Relaxed structures from a DFT study of these cases:
- an O vacancy with added S near the interface of amorphous Al2O3 on amorphous InGaZnO4
- an O vacancy near the interface of amorphous Al2O3 on amorphous InGaZnO4

They can include metastable forms and reference structures, such as a clean host or a free molecule. Learned potentials proposed many of the starting structures, and made any amorphous part.

A periodic cell (Al52Ga20In20O157SZn20, charge +2), relaxed in r2SCAN:
270
Lattice="11 0 0 0 11 0 0 0 25.6374" pbc="T T T"
O 7.577 9.489 0.225
O 0.276 9.925 0.239
Ga 8.287 3.758 0.31
In 2.571 3.96 0.493
O 5.669 7.18 0.595
Zn 6.972 0.265 0.718
Zn 3.552 0.549 0.69
Ga 5.688 5.308 1.056
O 8.957 5.343 1.061
In 3.568 7.521 1.09
O 1.392 7.731 1.137
In 9.413 9.105 1.053
O 5.867 3.252 1.166
In 10.943 6.155 1.167
O 3.837 5.387 1.337
O 3.087 2.216 1.641
O 9.082 2.677 1.606
Zn 10.985 2.907 1.646
O 3.329 9.833 1.611
O 0.404 0.982 1.745
Zn 1.454 9.659 1.848
O 0.918 4.493 2.176
O 5.808 0.307 2.363
O 8.757 10.64 2.436
O 9.623 7.556 2.524
Ga 5.762 2.142 2.561
O 6.385 5.6 2.837
Zn 8.423 5.837 2.909
Ga 10.333 0.331 3.072
O 4.287 7.728 3.09
Ga 2.818 2.049 3.435
Zn 8.827 2.912 3.497
O 0.359 9.751 3.483
In 4.245 9.913 3.506
O 1.027 6.745 3.704
O 7.127 2.138 3.814
O 4.567 2.725 3.873
Zn 4.942 4.742 3.907
Ga 1.312 4.906 3.965
Ga 10.702 8.001 3.966
In 7.344 10.961 4.12
O 2.887 0.402 4.197
O 9.334 4.593 4.232
O 1.609 3.041 4.35
Zn 2.849 7.154 4.265
In 6.016 7.366 4.281
O 10.078 1.498 4.472
O 5.99 9.435 4.5
O 3.177 5.225 4.557
O 7.909 6.958 4.984
Zn 1.555 10.21 5.015
O 2.92 8.865 5.124
O 8.741 10.094 5.449
Ga 5.716 2.483 5.463
O 6.129 4.305 5.48
Zn 0.1 2.98 5.626
O 10.636 8.166 5.766
O 6.614 0.975 5.95
O 0.818 4.939 5.901
In 8.235 5.05 5.91
O 5.023 6.87 6.105
In 2.774 4.096 6.365
In 9.751 0.563 6.457
O 4.138 2.391 6.562
In 8.638 8.29 6.573
Zn 0.247 6.568 6.718
O 0.807 10.788 6.719
In 3.842 8.323 6.924
Zn 2.73 0.967 7.024
O 9.721 2.638 7.014
O 1.491 2.56 7.141
Zn 5.601 5.409 7.293
O 4.132 10.431 7.291
O 9.343 6.354 7.367
O 1.714 7.708 7.613
In 6.315 10.86 7.637
O 7.37 4.431 7.724
O 7.003 8.867 7.788
Ga 0.793 9.325 7.871
O 8.415 0.423 8.13
O 3.966 4.553 8.056
In 8.045 2.569 8.415
Ga 4.377 2.729 8.513
O 6.032 1.883 8.615
O 10.086 9.059 8.567
In 0.229 3.093 8.725
Zn 8.384 5.585 8.943
O 4.148 8.361 9.042
O 3.277 1.21 9.068
O 5.918 6.148 9.198
Ga 3.827 10.268 9.187
O 1.913 9.813 9.346
O 9.417 3.934 9.524
O 10.907 1.208 9.569
Zn 2.212 7.64 9.576
In 6.255 8.189 9.615
O 5.619 10.422 9.874
O 1.646 3.91 10.013
Ga 9.938 7.864 10.03
In 9.335 10.952 9.965
Zn 1.611 0.594 10.089
Ga 4.636 5.312 10.201
O 8.25 7.078 10.207
O 4.539 3.442 10.356
O 0.45 6.931 10.389
Zn 6.074 1.349 10.531
O 8.025 1.646 10.5
O 3.157 6.407 10.731
Ga 2.891 3.057 11.151
O 9.679 9.283 11.21
In 9.09 3.136 11.472
In 1.174 5.335 11.585
O 2.344 1.394 11.676
O 5.393 5.906 11.939
Zn 7.412 6.357 11.914
Ga 4.205 7.485 11.947
O 3.372 9.304 11.866
O 5.913 8.441 11.958
O 5.225 1.23 12.233
O 10.919 3.56 12.228
Zn 5.016 10.325 12.256
O 8.125 4.667 12.425
S 10.152 0.761 12.548
O 2.771 4.233 12.554
Ga 9.792 8.876 13.005
Ga 1.305 1.241 13.139
O 8.325 7.803 13.328
Zn 4.325 4.922 13.39
Ga 2.325 9.035 13.389
O 3.276 7.284 13.514
O 0.427 5.602 13.632
O 0.478 8.299 13.581
Ga 5.882 2.056 13.687
O 9.593 10.648 13.717
O 7.737 2.22 13.779
Ga 6.66 8.459 13.763
Al 0.045 3.93 13.983
O 5.849 3.873 14
Al 7.73 4.078 14.034
O 6.224 10.205 14.042
O 1.688 10.708 13.996
O 1.043 2.516 14.37
Al 0.573 6.918 14.736
O 9.469 3.687 14.864
O 7.511 5.563 15.028
In 9.137 1.384 15.086
O 5.778 7.598 15.228
O 3.145 9.147 15.168
Al 3.67 7.446 15.348
O 5.344 1.465 15.402
O 4.169 5.668 15.381
Al 6.16 10.912 15.646
O 1.986 6.714 15.723
Al 2.026 10.381 15.741
Al 5.879 5.671 15.825
O 3.11 3.383 15.876
O 10.252 7.117 15.9
Al 1.47 2.509 16.129
Al 2.498 5.031 16.129
O 7.832 0.195 16.239
O 0.704 4.25 16.154
Al 8.571 6.469 16.152
O 8.264 8.34 16.335
O 2.286 0.973 16.354
O 0.471 9.646 16.427
O 10.611 1.881 16.546
Al 4.638 2.76 16.464
Al 9.988 3.643 16.705
Al 9.973 8.722 16.69
O 5.804 4.101 16.806
O 5.537 9.738 16.787
Al 6.577 8.264 16.915
O 8.085 2.651 17.196
O 8.929 5.046 17.196
O 6.805 6.445 17.295
O 3.988 7.612 17.332
Al 7.35 4.162 17.645
O 2.781 10.121 17.699
Al 7.877 1.034 17.826
O 2.567 5.187 17.901
Al 4.246 9.258 17.879
O 4.331 1.93 17.975
O 1.577 2.562 18.105
Al 2.679 1.053 18.188
Al 1.111 9.571 18.154
Al 2.78 6.841 18.398
O 10.322 3.469 18.541
O 10.168 9.017 18.517
O 1.379 7.901 18.571
O 6.468 0.456 18.676
O 9.344 0.727 18.742
Al 10.897 1.756 18.656
Al 1.21 4.272 18.695
O 6.798 8.498 18.703
O 0.89 0.179 18.842
O 0.139 5.686 18.899
Al 7.23 6.767 19.126
O 7.502 4.683 19.323
Al 9.471 4.989 19.258
O 8.975 6.795 19.293
Al 10.742 7.345 19.328
Al 5.126 1.459 19.524
O 4.579 9.287 19.653
Al 9.481 10.254 19.69
Al 6.39 9.915 19.844
O 3.357 0.82 19.912
O 3.463 6.723 20.018
O 5.962 6.345 20.293
O 1.891 4.225 20.392
O 0.452 1.891 20.459
O 6.018 2.756 20.46
O 8.007 10.152 20.547
Al 0.993 0.18 20.736
Al 6.163 4.583 20.787
Al 4.876 7.711 20.797
O 2.05 9.711 20.806
O 5.583 0.301 20.918
O 9.786 4.695 20.981
O 0.123 7.435 21.032
Al 3.759 10.38 21
Al 2.967 5.444 21.121
O 10.478 10.311 21.079
Al 1.295 2.971 21.51
O 6.248 8.721 21.461
O 4.402 4.526 21.631
Al 6.619 1.624 21.843
Al 1.675 8.159 21.802
Al 0.084 5.749 21.882
O 3.637 8.331 22.009
O 1.859 6.284 22.206
Al 7.601 9.592 22.183
O 8.274 2.326 22.259
O 7.192 4.85 22.289
Al 8.863 4.179 22.416
O 1.017 0.446 22.533
O 2.698 2.436 22.509
O 0.467 3.98 22.664
O 3.869 10.926 22.786
Al 4.154 3.337 22.925
Al 10.618 10.228 22.892
O 7.005 0.088 23.032
O 9.084 9.066 23.009
O 5.613 2.359 23.136
O 9.795 5.926 23.127
Al 2.474 0.845 23.328
O 0.784 8.854 23.283
O 5.031 6.474 23.464
Al 4.157 7.941 23.642
Al 6.569 5.774 23.685
Al 9.283 7.45 23.79
Al 5.357 10.855 23.771
Al 8.714 1.717 23.886
O 10.013 0.531 24.184
O 9.316 3.536 24.204
O 7.574 7.174 24.185
O 5.377 9.14 24.248
Al 0.095 3.949 24.355
O 4.068 3.487 24.684
O 2.84 8.052 24.77
O 2.146 0.539 24.983
Al 5.721 2.653 25.028
Al 1.055 8.4 25.027
O 6.678 4.616 25.065
O 7.509 1.958 25.188
O 0.999 5.169 25.218
O 10.275 7.672 25.241
Al 6.567 8.238 25.203
O 5.204 0.825 25.259
O 0.588 2.588 25.353
Al 0.444 0.757 25.517

A periodic cell (Al52Ga20In20O157SZn20, charge +2), relaxed in r2SCAN:
270
Lattice="11 0 0 0 11 0 0 0 25.6374" pbc="T T T"
O 7.576 9.491 0.226
O 0.287 9.936 0.237
Ga 8.308 3.761 0.292
In 2.587 3.972 0.481
O 5.695 7.191 0.615
Zn 6.975 0.267 0.712
Zn 3.556 0.57 0.689
Ga 5.704 5.314 1.039
In 9.421 9.122 1.029
O 8.985 5.345 1.052
In 3.589 7.535 1.072
O 1.411 7.744 1.138
O 5.86 3.256 1.156
In 10.961 6.169 1.155
O 3.852 5.396 1.343
O 3.089 2.235 1.649
O 9.095 2.685 1.6
Zn 10.997 2.928 1.627
O 3.335 9.859 1.619
O 0.417 1.001 1.738
Zn 1.461 9.674 1.837
O 0.929 4.507 2.183
O 5.817 0.323 2.376
O 8.759 10.66 2.426
O 9.628 7.579 2.509
Ga 5.763 2.16 2.554
O 6.403 5.61 2.825
Zn 8.438 5.856 2.881
Ga 10.333 0.36 3.055
O 4.301 7.756 3.074
Ga 2.819 2.08 3.441
Zn 8.839 2.937 3.482
O 0.362 9.78 3.472
In 4.252 9.947 3.504
O 1.024 6.774 3.703
O 7.131 2.175 3.804
O 4.573 2.757 3.867
Zn 4.938 4.773 3.869
Ga 10.702 8.034 3.947
Ga 1.314 4.936 3.963
In 7.345 10.994 4.103
O 2.905 0.444 4.228
O 9.361 4.614 4.22
Zn 2.849 7.186 4.225
In 6.028 7.393 4.242
O 1.633 3.078 4.387
O 10.098 1.529 4.464
O 3.185 5.265 4.548
O 5.993 9.466 4.518
O 7.923 6.988 4.939
Zn 1.556 10.236 4.995
O 2.922 8.894 5.089
Ga 5.724 2.53 5.442
O 8.741 10.138 5.435
O 6.131 4.351 5.462
Zn 0.116 3.04 5.642
O 10.638 8.222 5.751
O 0.832 4.995 5.904
In 8.248 5.089 5.877
O 6.645 1.042 5.951
O 5.045 6.906 6.079
In 9.778 0.597 6.433
In 2.792 4.159 6.362
In 8.633 8.317 6.517
O 4.147 2.45 6.557
Zn 0.261 6.633 6.705
O 0.838 10.845 6.707
In 3.865 8.37 6.875
Zn 2.729 1.023 6.994
O 9.751 2.678 7.017
O 1.518 2.655 7.201
O 4.148 10.476 7.242
Zn 5.622 5.446 7.253
O 9.347 6.399 7.334
O 1.724 7.784 7.586
In 6.343 10.875 7.595
O 7.392 4.465 7.691
O 7.032 8.886 7.753
Ga 0.817 9.401 7.883
O 8.438 0.46 8.101
O 3.99 4.607 8.077
In 8.032 2.586 8.336
Ga 4.388 2.758 8.501
O 6.041 1.919 8.616
O 10.132 9.159 8.639
In 0.209 3.129 8.759
Zn 8.369 5.674 8.908
O 3.301 1.241 9.043
O 4.187 8.393 8.99
Ga 3.863 10.308 9.132
O 6.004 6.182 9.169
O 1.967 9.861 9.343
O 10.972 1.191 9.477
O 9.367 3.966 9.531
Zn 2.274 7.743 9.538
In 6.295 8.236 9.595
O 5.665 10.431 9.779
In 9.382 10.999 9.939
Zn 1.659 0.646 10.096
Ga 4.701 5.328 10.143
Ga 10 7.978 10.11
O 1.488 3.89 10.237
O 8.323 7.161 10.204
O 4.522 3.468 10.343
O 0.527 7.03 10.358
Zn 6.057 1.285 10.505
O 8.012 1.595 10.476
O 3.228 6.453 10.659
Ga 2.913 3.083 11.204
O 9.774 9.432 11.314
In 8.753 3.244 11.394
In 1.42 5.561 11.578
O 2.466 1.375 11.686
O 5.451 5.907 11.878
Zn 7.446 6.43 11.917
Ga 4.288 7.497 11.921
O 5.946 8.474 11.944
O 3.4 9.286 11.881
O 5.265 1.188 12.23
Zn 5.015 10.302 12.364
O 10.482 2.849 12.478
O 8.162 4.759 12.518
S 10.34 1.166 12.586
O 2.84 4.292 12.565
Ga 9.816 8.829 13.067
Ga 1.532 1.117 13.205
O 8.294 7.742 13.219
O 0.564 8.076 13.34
Zn 4.428 4.932 13.389
O 0.325 5.356 13.394
O 3.331 7.185 13.448
Ga 2.331 8.919 13.371
Ga 5.941 2 13.695
O 7.79 2.166 13.726
Ga 6.696 8.429 13.806
O 5.896 3.817 13.963
O 1.626 10.546 14.011
Al 7.761 4.033 14.099
O 6.238 10.173 14.083
Al 0.037 3.795 14.163
O 1.206 2.478 14.308
Al 0.563 6.71 14.51
O 9.58 9.896 14.535
In 9.235 1.033 14.918
O 9.414 3.68 14.906
O 7.489 5.518 15.086
O 3.164 9.059 15.126
O 5.78 7.553 15.234
Al 3.665 7.366 15.326
O 5.336 1.424 15.388
O 4.183 5.608 15.376
O 1.954 6.584 15.533
O 10.194 7.101 15.523
Al 6.151 10.881 15.699
Al 2.043 10.263 15.79
O 3.114 3.323 15.884
Al 5.87 5.649 15.883
O 0.673 4.187 15.977
Al 9.903 8.869 15.962
Al 1.465 2.439 16.12
Al 2.487 4.958 16.078
Al 8.639 6.424 16.116
O 7.805 0.226 16.257
O 2.279 0.9 16.312
O 10.583 1.816 16.449
O 8.262 8.216 16.362
O 0.488 9.541 16.416
Al 4.634 2.706 16.472
Al 9.825 3.494 16.716
O 5.79 4.045 16.814
O 5.525 9.676 16.808
Al 6.59 8.204 16.95
O 8.949 5.059 17.227
O 8.104 2.702 17.257
O 3.93 7.549 17.291
O 6.719 6.377 17.375
Al 7.321 4.214 17.67
O 2.734 10.047 17.667
Al 7.9 1.058 17.832
O 2.489 5.157 17.84
Al 4.201 9.19 17.869
O 4.307 1.856 17.962
O 1.56 2.529 18.056
Al 2.647 0.973 18.175
Al 0.969 9.497 18.153
Al 2.748 6.79 18.395
O 10.344 3.442 18.515
O 1.389 7.856 18.587
O 6.48 0.459 18.671
Al 10.915 1.726 18.683
Al 1.178 4.242 18.702
O 6.798 8.472 18.724
O 10.232 9.036 18.679
O 0.917 0.163 18.83
O 9.356 0.74 18.762
O 0.132 5.675 18.936
Al 7.232 6.754 19.167
Al 9.473 4.982 19.261
O 8.963 6.768 19.346
Al 10.71 7.37 19.329
O 7.499 4.659 19.36
Al 5.111 1.43 19.517
O 4.568 9.257 19.638
Al 9.485 10.249 19.713
Al 6.391 9.906 19.831
O 3.341 0.782 19.91
O 3.488 6.671 19.987
O 5.971 6.33 20.335
O 1.921 4.191 20.372
O 0.483 1.885 20.455
O 5.994 2.735 20.465
O 7.995 10.161 20.552
Al 1.002 0.166 20.741
Al 6.167 4.564 20.796
Al 4.877 7.697 20.777
O 2.04 9.692 20.836
O 5.571 0.277 20.911
O 9.794 4.653 20.984
Al 3.753 10.35 20.998
Al 2.976 5.425 21.111
O 0.106 7.419 21.052
O 10.454 10.379 21.123
Al 1.325 2.955 21.512
O 6.242 8.713 21.465
O 4.413 4.525 21.648
Al 6.613 1.602 21.833
Al 1.657 8.139 21.798
Al 0.084 5.734 21.864
O 3.641 8.293 21.996
O 1.865 6.266 22.188
Al 7.603 9.582 22.176
O 8.269 2.309 22.256
O 7.196 4.829 22.301
Al 8.86 4.149 22.407
O 1.032 0.455 22.547
O 2.726 2.423 22.51
O 0.501 3.972 22.658
O 3.876 10.898 22.791
Al 4.17 3.332 22.927
Al 10.623 10.238 22.901
O 7.008 0.08 23.034
O 9.084 9.064 23.016
O 5.622 2.343 23.141
O 9.815 5.904 23.138
Al 2.495 0.836 23.329
O 0.785 8.853 23.287
O 5.039 6.459 23.525
Al 4.166 7.932 23.63
Al 6.587 5.768 23.685
Al 9.304 7.443 23.777
Al 5.364 10.843 23.771
Al 8.71 1.702 23.88
O 10.018 0.534 24.199
O 9.326 3.521 24.196
O 7.594 7.167 24.184
O 5.385 9.13 24.248
Al 0.104 3.964 24.339
O 4.085 3.486 24.687
O 2.852 8.062 24.766
O 2.158 0.551 24.988
Al 5.731 2.641 25.025
Al 1.066 8.409 25.021
O 6.705 4.619 25.073
O 7.516 1.955 25.191
O 1.015 5.176 25.215
O 10.289 7.676 25.238
Al 6.58 8.23 25.192
O 5.212 0.815 25.264
O 0.602 2.606 25.348
Al 0.454 0.773 25.507

A periodic cell (Al52Ga20In20O157SZn20, charge +2), relaxed in r2SCAN:
270
Lattice="11 0 0 0 11 0 0 0 25.6374" pbc="T T T"
O 7.58 9.498 0.24
Ga 8.303 3.77 0.309
O 0.294 9.948 0.253
In 2.586 3.968 0.488
O 5.689 7.188 0.606
Zn 6.988 0.281 0.721
Zn 3.569 0.564 0.69
In 9.425 9.126 1.047
Ga 5.701 5.315 1.057
O 8.98 5.35 1.076
In 3.585 7.528 1.074
O 5.878 3.265 1.175
In 10.963 6.175 1.187
O 1.413 7.749 1.151
O 3.849 5.393 1.35
O 3.111 2.235 1.649
O 9.088 2.685 1.613
Zn 10.986 2.931 1.646
O 3.344 9.845 1.604
O 0.425 1.009 1.757
Zn 1.47 9.678 1.851
O 0.93 4.496 2.202
O 5.817 0.322 2.377
O 8.758 10.668 2.427
O 9.622 7.58 2.529
Ga 5.757 2.159 2.57
O 6.389 5.602 2.848
Zn 8.434 5.85 2.911
Ga 10.332 0.356 3.063
O 4.293 7.732 3.079
Ga 2.813 2.066 3.435
Zn 8.824 2.922 3.496
O 0.357 9.772 3.48
In 4.257 9.921 3.491
O 1.004 6.745 3.716
O 7.121 2.157 3.828
O 4.561 2.74 3.89
Zn 4.921 4.759 3.9
Ga 1.303 4.902 3.987
Ga 10.702 8.027 3.966
In 7.333 10.978 4.107
O 2.91 0.416 4.183
O 9.335 4.596 4.243
Zn 2.834 7.16 4.222
In 6.02 7.37 4.263
O 1.626 3.036 4.405
O 10.082 1.516 4.476
O 5.99 9.441 4.512
O 3.164 5.238 4.582
O 7.913 6.952 4.969
Zn 1.574 10.248 4.982
O 2.91 8.875 5.081
O 8.733 10.089 5.413
Ga 5.687 2.496 5.478
O 6.096 4.318 5.494
Zn 0.102 2.986 5.675
O 10.629 8.179 5.774
O 0.807 4.929 5.91
In 8.217 5.048 5.902
O 6.604 0.999 5.964
O 5.035 6.867 6.089
In 9.739 0.554 6.422
In 2.763 4.096 6.391
In 8.624 8.283 6.543
O 4.121 2.394 6.609
Zn 0.227 6.557 6.701
O 0.812 10.813 6.688
In 3.842 8.326 6.867
Zn 2.69 0.973 7.057
O 9.736 2.604 7.058
O 1.486 2.589 7.237
Zn 5.586 5.391 7.277
O 4.1 10.432 7.26
O 9.338 6.338 7.377
O 1.716 7.705 7.539
In 6.283 10.836 7.609
O 7.376 4.382 7.703
O 6.996 8.847 7.746
Ga 0.785 9.314 7.784
O 8.385 0.401 8.082
O 3.947 4.549 8.111
In 8.008 2.51 8.396
O 10.065 9.062 8.485
Ga 4.336 2.694 8.574
O 6.011 1.881 8.685
In 0.167 2.994 8.817
Zn 8.382 5.506 8.94
O 4.145 8.336 8.989
O 3.249 1.154 9.11
O 5.912 6.109 9.167
Ga 3.815 10.239 9.156
O 1.893 9.764 9.295
Zn 2.217 7.672 9.493
O 10.888 1.079 9.611
O 9.311 3.796 9.609
In 6.25 8.156 9.567
O 5.631 10.371 9.77
Ga 9.938 7.817 9.894
In 9.307 10.826 9.881
Ga 4.595 5.264 10.138
O 8.255 7.06 10.125
Zn 1.6 0.489 10.16
O 1.45 3.833 10.226
O 0.453 6.89 10.229
O 4.395 3.409 10.393
Zn 6.057 1.189 10.548
O 8.015 1.375 10.577
O 3.153 6.435 10.674
O 9.799 9.221 11.156
Ga 2.795 2.976 11.281
In 8.908 2.947 11.536
In 1.354 5.504 11.532
O 2.172 1.325 11.771
O 5.39 5.895 11.841
Zn 7.375 6.284 11.81
O 3.376 9.296 11.84
Ga 4.253 7.504 11.885
O 5.913 8.474 11.916
O 5.182 1.217 12.245
O 8.216 4.67 12.386
Zn 4.973 10.314 12.395
O 10.628 2.632 12.523
O 2.76 4.269 12.579
Ga 9.853 8.451 12.822
O 8.246 7.608 13.121
Ga 0.992 1.162 13.178
O 0.627 7.962 13.251
S 9.791 0.219 13.424
Zn 4.305 5.016 13.4
O 0.3 5.337 13.387
Ga 2.32 8.986 13.351
O 3.38 7.218 13.464
Ga 5.853 2.122 13.658
O 7.713 2.326 13.695
Ga 6.685 8.406 13.723
Al 10.988 3.697 13.925
O 5.828 3.94 13.936
Al 7.702 4.154 13.99
O 6.261 10.165 14.038
O 1.624 10.618 13.964
O 9.704 9.708 14.22
O 1.153 2.482 14.411
Al 0.601 6.658 14.515
O 9.471 3.726 14.916
O 7.505 5.583 15.022
O 3.144 9.114 15.106
O 5.795 7.6 15.207
In 8.992 1.6 15.281
Al 3.684 7.43 15.328
O 5.392 1.484 15.378
O 4.196 5.671 15.421
O 10.194 7.129 15.468
O 1.976 6.629 15.553
Al 6.163 10.904 15.637
Al 2.038 10.359 15.733
O 3.161 3.383 15.906
Al 5.898 5.694 15.862
Al 9.94 8.897 15.871
O 0.765 4.297 16.143
Al 2.544 5.022 16.144
Al 8.605 6.487 16.108
Al 1.523 2.513 16.159
O 7.816 0.167 16.279
O 2.3 0.958 16.347
O 8.288 8.322 16.264
O 0.455 9.642 16.375
Al 4.676 2.751 16.492
O 10.646 1.969 16.62
Al 10.125 3.758 16.731
O 5.845 4.104 16.805
O 5.522 9.733 16.772
Al 6.617 8.291 16.907
O 8.039 2.605 17.189
O 8.963 5.081 17.171
O 6.823 6.471 17.298
O 3.964 7.611 17.3
Al 7.397 4.159 17.642
O 2.735 10.084 17.661
Al 7.866 1 17.884
O 2.579 5.219 17.906
Al 4.218 9.257 17.866
O 4.343 1.897 17.978
O 1.619 2.597 18.114
Al 0.974 9.554 18.126
Al 2.659 1.016 18.195
Al 2.791 6.864 18.424
Al 10.909 1.787 18.639
O 10.345 3.522 18.564
O 1.407 7.91 18.562
O 6.448 0.435 18.701
Al 1.24 4.304 18.733
O 6.829 8.525 18.69
O 10.257 9.074 18.691
O 0.919 0.213 18.823
O 9.349 0.766 18.779
O 0.156 5.724 18.921
Al 7.256 6.802 19.119
O 7.541 4.663 19.321
Al 9.499 5.024 19.306
O 8.984 6.801 19.331
Al 10.743 7.414 19.326
Al 5.113 1.445 19.544
O 4.587 9.281 19.642
Al 9.503 10.278 19.728
O 3.363 0.798 19.92
Al 6.398 9.917 19.854
O 3.494 6.729 20.032
O 5.991 6.35 20.278
O 1.918 4.255 20.419
O 0.482 1.927 20.453
O 6.022 2.754 20.465
O 8.008 10.185 20.561
Al 1 0.211 20.739
Al 6.192 4.588 20.776
Al 4.902 7.717 20.79
O 2.036 9.73 20.842
O 5.584 0.299 20.946
O 9.814 4.702 21.016
Al 3.755 10.356 21.022
Al 2.995 5.469 21.149
O 0.138 7.437 21.053
O 10.462 10.411 21.14
Al 1.322 2.985 21.524
O 6.274 8.719 21.461
O 4.436 4.548 21.644
Al 6.631 1.625 21.844
Al 1.668 8.182 21.809
Al 0.112 5.768 21.898
O 3.667 8.37 21.999
O 1.892 6.317 22.234
Al 7.623 9.606 22.187
O 8.284 2.339 22.269
O 7.21 4.864 22.292
Al 8.874 4.183 22.429
O 2.735 2.454 22.511
O 1.037 0.497 22.551
O 0.514 4.002 22.685
O 3.88 10.932 22.809
Al 4.185 3.353 22.927
Al 10.638 10.27 22.914
O 9.098 9.084 23.03
O 7.03 0.101 23.052
O 5.635 2.365 23.148
O 9.832 5.933 23.161
Al 2.499 0.871 23.338
O 0.795 8.885 23.301
O 5.048 6.499 23.476
Al 4.17 7.968 23.633
Al 6.584 5.788 23.684
Al 9.305 7.466 23.797
Al 5.376 10.871 23.776
Al 8.719 1.722 23.89
O 10.028 0.555 24.214
O 9.332 3.546 24.213
O 7.594 7.181 24.194
O 5.393 9.155 24.256
Al 0.107 3.983 24.363
O 4.091 3.504 24.689
O 2.854 8.069 24.769
O 2.162 0.572 24.996
Al 5.738 2.664 25.034
Al 1.069 8.421 25.033
O 6.695 4.629 25.071
O 7.524 1.975 25.199
O 1.017 5.192 25.243
Al 6.581 8.245 25.203
O 5.225 0.837 25.272
O 10.292 7.69 25.258
O 0.607 2.621 25.368
Al 0.461 0.785 25.524
